Relaxed surfaces of TiP2S6 (Fdd2)

Miller indices refer to the conventional cell with roughly a = 10.8 Å, b = 7.4 Å, c = 21.4 Å. A slab's termination, or an adsorbate's site, needn't be the most stable one. Unless it was free, the lattice is the bulk crystal's, which may come from another functional.

A (111) slab (8 P, 24 S and 4 Ti atoms), relaxed in r2SCAN+rVV10 with the first 13 atoms held:
36
Lattice="6.7215 0 0 -2.0888 10.962 0 0 0 25.9648" pbc="T T F"
S -0.886 9.065 11.017
S 2.531 10.902 11.435
S 0.83 1.174 12.212
P 5.561 1.262 12.649
S 4.662 3.101 12.649
S 0.655 4.865 13.316
S 4.267 6.182 13.812
S 0.886 8.062 14.408
Ti 5.45 4.218 14.671
P 5.338 0.638 14.758
P 1.028 6.079 14.895
S 3.347 0.327 15.076
S 4.19 9.83 15.057
S 3.09 6.511 7.59
S 0.109 7.688 7.984
P 1.088 2.414 8.362
S 3.407 9.789 8.417
S 2.05 0.657 9.006
S 5.827 2.066 9.026
P 3.549 7.873 9.01
Ti 1.371 6.008 9.24
P -1.063 7.63 9.639
S 1.923 3.841 9.724
Ti 0.042 0.223 10.043
S -0.751 5.756 10.348
S 2.519 7.339 10.731
P 3.147 5.905 15.474
S 6.213 2.163 15.774
Ti 2.094 9.264 16.087
S 3.534 4.064 16.181
S -0.076 5.428 16.448
S 3.26 7.311 16.943
S -0.003 9.128 17.496
S 2.905 10.26 18.256
P 1.046 10.035 18.903
S 0.385 10.63 20.573

A (010) slab (12 P, 36 S and 6 Ti atoms), relaxed in r2SCAN+rVV10:
54
Lattice="11.1603 0 0 -5.5802 10.5114 0 0 0 27.6789" pbc="T T F"
S 0.037 0.684 6.917
P 1.984 1.068 7.205
S 5.257 8.212 8.265
S 8.697 0.288 9.133
S 2.355 0.438 9.074
S 8.527 3.707 9.189
S -2.913 7.213 9.273
Ti 5.51 10.403 9.291
P 6.323 7.534 9.87
P 9.084 2.001 10.129
S -0.131 1.892 10.692
S -0.412 5.664 10.789
S 5.879 5.783 10.807
Ti -2.854 5.457 10.92
S 5.862 1.743 11.084
S -0.223 8.989 11.153
S 6.083 9.089 11.185
P 7.707 2.026 11.874
P -0.717 7.218 12.035
S 3.197 0.389 12.732
S 8.029 3.834 12.73
S -2.572 7.001 12.816
Ti 5.626 0.137 12.905
S 3.064 3.717 13.033
S 2.57 7.012 12.953
S 8.05 0.478 13.114
P 0.713 7.213 13.725
P 3.503 1.957 13.954
S 5.26 5.733 14.565
S 0.274 8.973 14.646
S 5.36 1.756 14.726
Ti 2.836 5.392 14.774
S 0.218 1.745 14.863
S 0.407 5.645 14.947
S 5.239 9.09 14.949
P 2.074 1.962 15.644
P 4.917 7.281 15.805
S 2.567 3.734 16.526
S 8.873 3.833 16.494
S 3.072 6.998 16.595
Ti -0.063 0.201 16.759
S 2.378 0.408 16.89
S 8.669 0.527 16.872
S -2.921 7.148 16.987
P 6.294 7.256 17.55
P 9.113 2.279 17.809
S -0.123 1.957 18.405
Ti 8.3 5.147 18.388
S 5.907 5.543 18.545
S 5.737 8.963 18.49
S -0.435 5.693 18.605
S 8.047 2.956 19.414
P -0.806 6.323 20.474
S -2.754 5.94 20.762
